Relaxed crystal structures

ReN (P63/mmc), relaxed in r2SCAN:
{"group": "P6_3/mmc", "cell": {"a": 2.839, "c": 12.103}, "sites": [["Re", "4f", "1/3", "2/3", 0.0888], ["N", "4f", "1/3", "2/3", 0.6936]]}

ReN2 (P21/c), relaxed in r2SCAN:
{"group": "P2_1/c", "cell": {"a": 3.622, "b": 6.421, "c": 4.962, "beta": 111.47}, "sites": [["Re", "4e", 0.3541, 0.3398, 0.1994], ["N", "4e", 0.1894, 0.0374, 0.0299], ["N", "4e", 0.2554, 0.6403, 0.0167]]}

ReN2 (P21/c), relaxed in PBEsol:
{"group": "P2_1/c", "cell": {"a": 3.613, "b": 6.391, "c": 4.941, "beta": 111.5}, "sites": [["Re", "4e", 0.354, 0.3399, 0.1992], ["N", "4e", 0.1893, 0.0375, 0.03], ["N", "4e", 0.2544, 0.6401, 0.0163]]}

ReN (P-3m1), relaxed in r2SCAN:
{"group": "P-3m1", "cell": {"a": 2.817, "c": 11.843}, "sites": [["N", "2c", 0, 0, 0.0581], ["Re", "2d", "1/3", "2/3", 0.1636], ["N", "2d", "2/3", "1/3", 0.2968], ["Re", "2d", "1/3", "2/3", 0.411]]}

WReN2 (P-3m1), relaxed in r2SCAN:
{"group": "P-3m1", "cell": {"a": 2.843, "c": 11.812}, "sites": [["N", "2c", 0, 0, 0.0579], ["W", "2d", "1/3", "2/3", 0.1679], ["N", "2d", "2/3", "1/3", 0.2956], ["Re", "2d", "1/3", "2/3", 0.4119]]}

OsReCN3 (P21), relaxed in r2SCAN:
{"group": "P2_1", "cell": {"a": 3.611, "b": 6.464, "c": 5.01, "beta": 111.29}, "sites": [["Os", "2a", 0.3466, 0.34, 0.9516], ["Re", "2a", 0.6426, 0.6583, 0.5487], ["N", "2a", 0.1938, 0.033, 0.782], ["N", "2a", 0.8162, 0.9578, 0.7204], ["C", "2a", 0.2539, 0.6376, 0.7677], ["N", "2a", 0.7363, 0.359, 0.7281]]}

Re2CN3 (P21), relaxed in r2SCAN:
{"group": "P2_1", "cell": {"a": 3.64, "b": 6.405, "c": 5.101, "beta": 112.36}, "sites": [["Re", "2a", 0.3368, 0.34, 0.949], ["Re", "2a", 0.6546, 0.6517, 0.5514], ["N", "2a", 0.1921, 0.0321, 0.7765], ["N", "2a", 0.8145, 0.9545, 0.7248], ["C", "2a", 0.263, 0.6453, 0.7644], ["N", "2a", 0.7269, 0.3511, 0.7398]]}

ReN2 (P4/mbm), relaxed in r2SCAN:
{"group": "P4/mbm", "cell": {"a": 4.365, "c": 2.636}, "sites": [["Re", "2a", 0, 0, 0], ["N", "4h", 0.1155, 0.6155, 0.5]]}

WReN2 (P63/mmc), relaxed in r2SCAN:
{"group": "P6_3/mmc", "cell": {"a": 2.865, "c": 23.45}, "sites": [["Re", "4f", "1/3", "2/3", 0.0433], ["N", "4f", "1/3", "2/3", 0.6082], ["W", "4f", "1/3", "2/3", 0.166], ["N", "4f", "1/3", "2/3", 0.72]]}

WReCN (P63/mmc), relaxed in r2SCAN:
{"group": "P6_3/mmc", "cell": {"a": 2.887, "c": 23.265}, "sites": [["Re", "4f", "1/3", "2/3", 0.0457], ["C", "4f", "1/3", "2/3", 0.6046], ["W", "4f", "1/3", "2/3", 0.1653], ["N", "4f", "1/3", "2/3", 0.7199]]}

ReN2 (C2/m), relaxed in r2SCAN:
{"group": "C2/m", "cell": {"a": 6.78, "b": 2.816, "c": 5.721, "beta": 95.94}, "sites": [["Re", "4i", 0.1744, 0, 0.2307], ["N", "4i", 0.1279, 0, 0.8637], ["N", "4i", 0.4024, 0, 0.5295]]}

ReN2 (P63/mmc), relaxed in r2SCAN:
{"group": "P6_3/mmc", "cell": {"a": 2.851, "c": 9.895}, "sites": [["Re", "2c", "1/3", "2/3", 0.25], ["N", "4f", "1/3", "2/3", 0.6314]]}

ReN2 (Fd-3m), relaxed in r2SCAN:
{"group": "Fd-3m", "origin": 2, "cell": {"a": 8.392}, "sites": [["Re", "8a", 0.125, 0.125, 0.125], ["N", "16c", 0, 0, 0]]}
